Relaxed structures from a DFT study of InP (F-43m); in tension along [210]

They can include metastable forms, forms that only their symmetry keeps from distorting, and reference structures, such as a clean host or a free molecule. Many lattices were held, and may come from another functional.

The crystal (InP), relaxed in r2SCAN with its tensile strain held at 1% and its other strains free:
{"group": "C2", "cell": {"a": 5.901, "b": 5.879, "c": 4.18, "beta": 134.51}, "sites": [["In", "2a", 0, 0.0006, 0], ["P", "2b", 0, 0.7494, 0.5]]}

The crystal (InP), relaxed in r2SCAN with its tensile strain held at 2.5% and its other strains free:
{"group": "C2", "cell": {"a": 5.898, "b": 5.838, "c": 4.184, "beta": 133.8}, "sites": [["In", "2b", 0, 0.0015, 0.5], ["P", "2a", 0, 0.7485, 0]]}

The crystal (InP), relaxed in r2SCAN with its tensile strain held at 5% and its other strains free:
{"group": "C2", "cell": {"a": 5.899, "b": 5.77, "c": 4.192, "beta": 132.65}, "sites": [["In", "2b", 0, 0.0029, 0.5], ["P", "2a", 0, 0.7471, 0]]}

The crystal (InP), relaxed in r2SCAN with its tensile strain held at 7.5% and its other strains free:
{"group": "C2", "cell": {"a": 5.916, "b": 5.694, "c": 4.2, "beta": 131.57}, "sites": [["In", "2a", 0, 0.0044, 0], ["P", "2b", 0, 0.7456, 0.5]]}

The crystal (InP), relaxed in r2SCAN with its tensile strain held at 10% and its other strains free:
{"group": "C2", "cell": {"a": 5.948, "b": 5.617, "c": 4.209, "beta": 130.57}, "sites": [["In", "2a", 0, 0.0058, 0], ["P", "2b", 0, 0.7442, 0.5]]}

The crystal (InP), relaxed in r2SCAN with its tensile strain held at 12.5% and its other strains free:
{"group": "C2", "cell": {"a": 5.993, "b": 5.529, "c": 4.218, "beta": 129.65}, "sites": [["In", "2a", 0, 0.0073, 0], ["P", "2b", 0, 0.7427, 0.5]]}

The crystal (InP), relaxed in r2SCAN with its tensile strain held at 15% and its other strains free:
{"group": "C2", "cell": {"a": 6.055, "b": 5.435, "c": 4.227, "beta": 128.83}, "sites": [["In", "2a", 0, 0.0089, 0], ["P", "2b", 0, 0.7411, 0.5]]}

The crystal (InP), relaxed in r2SCAN with its tensile strain held at 17.5% and its other strains free:
{"group": "C2", "cell": {"a": 6.129, "b": 5.328, "c": 4.236, "beta": 128.09}, "sites": [["In", "2a", 0, 0.0105, 0], ["P", "2b", 0, 0.7395, 0.5]]}

The crystal (InP), relaxed in r2SCAN with its tensile strain held at 20% and its other strains free:
{"group": "C2", "cell": {"a": 6.215, "b": 5.212, "c": 4.245, "beta": 127.42}, "sites": [["In", "2a", 0, 0.0124, 0], ["P", "2b", 0, 0.7376, 0.5]]}

The crystal (InP), relaxed in r2SCAN with its tensile strain held at 22.5% and its other strains free:
{"group": "C2", "cell": {"a": 6.306, "b": 5.083, "c": 4.252, "beta": 126.79}, "sites": [["In", "2b", 0, 0.0146, 0.5], ["P", "2a", 0, 0.7354, 0]]}

The crystal (InP), relaxed in r2SCAN with its tensile strain held at 27.5% and its other strains free:
{"group": "C2", "cell": {"a": 6.528, "b": 4.686, "c": 4.24, "beta": 125.7}, "sites": [["In", "2b", 0, 0.0264, 0.5], ["P", "2a", 0, 0.7236, 0]]}

The crystal (InP), relaxed in r2SCAN with its tensile strain held at 26.25% and its other strains free:
{"group": "C2", "cell": {"a": 6.46, "b": 4.831, "c": 4.25, "beta": 125.92}, "sites": [["In", "2a", 0, 0.0211, 0], ["P", "2b", 0, 0.7289, 0.5]]}

The crystal (InP), relaxed in r2SCAN with its tensile strain held at 25% and its other strains free:
{"group": "C2", "cell": {"a": 6.41, "b": 4.915, "c": 4.253, "beta": 126.22}, "sites": [["In", "2a", 0, 0.0189, 0], ["P", "2b", 0, 0.7311, 0.5]]}

The crystal (InP), relaxed in PBEsol with its tensile strain held at 1% and its other strains free:
{"group": "C2", "cell": {"a": 5.871, "b": 5.854, "c": 4.158, "beta": 134.49}, "sites": [["In", "2b", 0, 0.0006, 0.5], ["P", "2a", 0, 0.7494, 0]]}

The crystal (InP), relaxed in PBEsol with its tensile strain held at 2.5% and its other strains free:
{"group": "C2", "cell": {"a": 5.87, "b": 5.81, "c": 4.164, "beta": 133.8}, "sites": [["In", "2a", 0, 0.0015, 0], ["P", "2b", 0, 0.7485, 0.5]]}

The crystal (InP), relaxed in PBEsol with its tensile strain held at 5% and its other strains free:
{"group": "C2", "cell": {"a": 5.871, "b": 5.739, "c": 4.173, "beta": 132.64}, "sites": [["In", "2b", 0, 0.003, 0.5], ["P", "2a", 0, 0.747, 0]]}

The crystal (InP), relaxed in PBEsol with its tensile strain held at 7.5% and its other strains free:
{"group": "C2", "cell": {"a": 5.886, "b": 5.665, "c": 4.18, "beta": 131.56}, "sites": [["In", "2a", 0, 0.0046, 0], ["P", "2b", 0, 0.7454, 0.5]]}

The crystal (InP), relaxed in PBEsol with its tensile strain held at 10% and its other strains free:
{"group": "C2", "cell": {"a": 5.916, "b": 5.585, "c": 4.189, "beta": 130.55}, "sites": [["In", "2a", 0, 0.0061, 0], ["P", "2b", 0, 0.7439, 0.5]]}

The crystal (InP), relaxed in PBEsol with its tensile strain held at 12.5% and its other strains free:
{"group": "C2", "cell": {"a": 5.961, "b": 5.496, "c": 4.198, "beta": 129.63}, "sites": [["In", "2a", 0, 0.0077, 0], ["P", "2b", 0, 0.7423, 0.5]]}

The crystal (InP), relaxed in PBEsol with its tensile strain held at 15% and its other strains free:
{"group": "C2", "cell": {"a": 6.022, "b": 5.395, "c": 4.208, "beta": 128.81}, "sites": [["In", "2a", 0, 0.0095, 0], ["P", "2b", 0, 0.7405, 0.5]]}

The crystal (InP), relaxed in PBEsol with its tensile strain held at 17.5% and its other strains free:
{"group": "C2", "cell": {"a": 6.097, "b": 5.281, "c": 4.219, "beta": 128.08}, "sites": [["In", "2a", 0, 0.0114, 0], ["P", "2b", 0, 0.7386, 0.5]]}

The crystal (InP), relaxed in PBEsol with its tensile strain held at 22.5% and its other strains free:
{"group": "C2", "cell": {"a": 6.29, "b": 4.947, "c": 4.23, "beta": 126.86}, "sites": [["In", "2b", 0, 0.0187, 0.5], ["P", "2a", 0, 0.7313, 0]]}

The crystal (InP), relaxed in PBEsol with its tensile strain held at 20% and its other strains free:
{"group": "C2", "cell": {"a": 6.187, "b": 5.132, "c": 4.227, "beta": 127.44}, "sites": [["In", "2a", 0, 0.0144, 0], ["P", "2b", 0, 0.7356, 0.5]]}

The crystal (InP), relaxed in PBEsol with its tensile strain held at 21% and its other strains free:
{"group": "C2", "cell": {"a": 6.229, "b": 5.058, "c": 4.231, "beta": 127.22}, "sites": [["In", "2a", 0, 0.0159, 0], ["P", "2b", 0, 0.7341, 0.5]]}

The crystal (InP), relaxed in RPBE with its tensile strain held at 1% and its other strains free:
{"group": "C2", "cell": {"a": 6.01, "b": 5.994, "c": 4.256, "beta": 134.5}, "sites": [["In", "2a", 0, 0.0006, 0], ["P", "2b", 0, 0.7494, 0.5]]}

The crystal (InP), relaxed in RPBE with its tensile strain held at 2.5% and its other strains free:
{"group": "C2", "cell": {"a": 6.011, "b": 5.954, "c": 4.262, "beta": 133.81}, "sites": [["In", "2a", 0, 0.0013, 0], ["P", "2b", 0, 0.7487, 0.5]]}

The crystal (InP), relaxed in RPBE with its tensile strain held at 5% and its other strains free:
{"group": "C2", "cell": {"a": 6.015, "b": 5.889, "c": 4.271, "beta": 132.68}, "sites": [["In", "2b", 0, 0.0026, 0.5], ["P", "2a", 0, 0.7474, 0]]}

The crystal (InP), relaxed in RPBE with its tensile strain held at 7.5% and its other strains free:
{"group": "C2", "cell": {"a": 6.031, "b": 5.823, "c": 4.279, "beta": 131.6}, "sites": [["In", "2a", 0, 0.0038, 0], ["P", "2b", 0, 0.7462, 0.5]]}

The crystal (InP), relaxed in RPBE with its tensile strain held at 10% and its other strains free:
{"group": "C2", "cell": {"a": 6.061, "b": 5.758, "c": 4.287, "beta": 130.58}, "sites": [["In", "2a", 0, 0.005, 0], ["P", "2b", 0, 0.745, 0.5]]}

The crystal (InP), relaxed in RPBE with its tensile strain held at 12.5% and its other strains free:
{"group": "C2", "cell": {"a": 6.1, "b": 5.685, "c": 4.294, "beta": 129.62}, "sites": [["In", "2a", 0, 0.0061, 0], ["P", "2b", 0, 0.7439, 0.5]]}

The crystal (InP), relaxed in RPBE with its tensile strain held at 15% and its other strains free:
{"group": "C2", "cell": {"a": 6.156, "b": 5.608, "c": 4.3, "beta": 128.74}, "sites": [["In", "2a", 0, 0.0073, 0], ["P", "2b", 0, 0.7427, 0.5]]}

The crystal (InP), relaxed in RPBE with its tensile strain held at 17.5% and its other strains free:
{"group": "C2", "cell": {"a": 6.22, "b": 5.525, "c": 4.307, "beta": 127.92}, "sites": [["In", "2a", 0, 0.0085, 0], ["P", "2b", 0, 0.7415, 0.5]]}

The crystal (InP), relaxed in RPBE with its tensile strain held at 20% and its other strains free:
{"group": "C2", "cell": {"a": 6.296, "b": 5.436, "c": 4.313, "beta": 127.17}, "sites": [["In", "2b", 0, 0.0098, 0.5], ["P", "2a", 0, 0.7402, 0]]}

The crystal (InP), relaxed in RPBE with its tensile strain held at 22.5% and its other strains free:
{"group": "C2", "cell": {"a": 6.375, "b": 5.341, "c": 4.317, "beta": 126.44}, "sites": [["In", "2a", 0, 0.0112, 0], ["P", "2b", 0, 0.7388, 0.5]]}

The crystal (InP), relaxed in RPBE with its tensile strain held at 25% and its other strains free:
{"group": "C2", "cell": {"a": 6.464, "b": 5.237, "c": 4.32, "beta": 125.78}, "sites": [["In", "2a", 0, 0.0129, 0], ["P", "2b", 0, 0.7371, 0.5]]}

The crystal (InP), relaxed in RPBE with its tensile strain held at 30% and its other strains free:
{"group": "C2", "cell": {"a": 6.655, "b": 4.982, "c": 4.319, "beta": 124.55}, "sites": [["In", "2a", 0, 0.018, 0], ["P", "2b", 0, 0.732, 0.5]]}

The crystal (InP), relaxed in RPBE with its tensile strain held at 27.5% and its other strains free:
{"group": "C2", "cell": {"a": 6.559, "b": 5.097, "c": 4.321, "beta": 125.16}, "sites": [["In", "2b", 0, 0.0159, 0.5], ["P", "2a", 0, 0.7341, 0]]}
